Relaxed surfaces of MnSbNi (F-43m)

Miller indices refer to the conventional cell with roughly a = 5.9 Å. A slab's termination, or an adsorbate's site, needn't be the most stable one. Unless it was free, the lattice is the bulk crystal's, which may come from another functional.

A (110) slab (5 Mn, 5 Ni and 5 Sb atoms, net moment 20.7 μB), relaxed in r2SCAN:
15
Lattice="4.1649 0 0 0 5.89 0 0 0 22.6097" pbc="T T F"
Sb 0 2.976 7.038
Mn 0 0.05 7.217
Ni 2.082 1.514 7.275
Mn 2.082 2.933 9.214
Ni 0 4.394 9.229
Sb 2.082 5.851 9.223
Ni 2.082 1.435 11.305
Sb 0 2.915 11.305
Mn 0 5.863 11.305
Mn 2.082 2.933 13.396
Ni 0 4.394 13.38
Sb 2.082 5.851 13.387
Ni 2.082 1.514 15.335
Mn 0 0.05 15.393
Sb 0 2.976 15.571

A (111) slab (4 Mn, 4 Ni and 4 Sb atoms, net moment 16.9 μB), relaxed in r2SCAN with the first 6 atoms held:
12
Lattice="4.1649 0 0 -2.0824 3.6069 0 0 0 26.1821" pbc="T T F"
Sb 2.082 1.202 10.541
Ni 0 0 11.391
Mn 0 2.405 12.241
Sb 0 0 13.941
Ni 0 2.405 14.791
Mn 2.082 1.202 15.641
Sb 0 2.405 7.236
Ni 2.082 1.202 8.013
Mn 0 0 8.813
Sb 0 2.405 17.391
Ni 2.082 1.202 18.141
Mn 0 0 18.905

A (331) slab (8 Mn, 8 Ni and 8 Sb atoms, net moment 33.9 μB), relaxed in r2SCAN with the first 10 atoms held:
24
Lattice="4.1649 0 0 2.0824 9.0771 0 0 0 24.4144" pbc="T T F"
Ni 2.082 8.122 10.18
Mn 4.165 6.688 10.518
Sb 4.165 3.822 11.194
Ni 2.082 2.389 11.532
Mn 4.165 0.955 11.869
Sb 2.082 7.166 12.545
Ni 4.165 5.733 12.883
Mn 2.082 4.3 13.221
Sb 2.082 1.433 13.896
Ni 0 0 14.234
Sb 4.166 2.796 7.184
Ni 2.083 1.506 7.615
Mn 4.166 0.011 7.883
Sb 2.084 6.26 8.429
Ni 4.166 4.783 8.822
Mn 2.083 3.422 9.158
Sb 2.083 0.465 9.874
Mn 4.164 7.682 14.561
Sb 4.163 4.765 15.323
Ni 2.081 3.396 15.509
Mn 4.164 1.915 15.86
Sb 2.08 8.35 16.746
Ni 4.163 6.85 16.779
Mn 2.081 5.583 16.961

A (100) slab (4 Mn, 4 Ni and 4 Sb atoms, net moment 16.9 μB), relaxed in r2SCAN with the first 6 atoms held:
12
Lattice="4.1649 0 0 0 4.1649 0 0 0 24.5875" pbc="T T F"
Ni 2.082 0 10.085
Mn 0 0 11.557
Sb 2.082 2.082 11.557
Ni 0 2.082 13.03
Sb 0 0 14.502
Mn 2.082 2.082 14.502
Ni 0 2.082 7.311
Sb 0 0 8.574
Mn 2.082 2.082 8.647
Ni 2.082 0 15.965
Mn 0 0 17.407
Sb 2.082 2.082 17.485
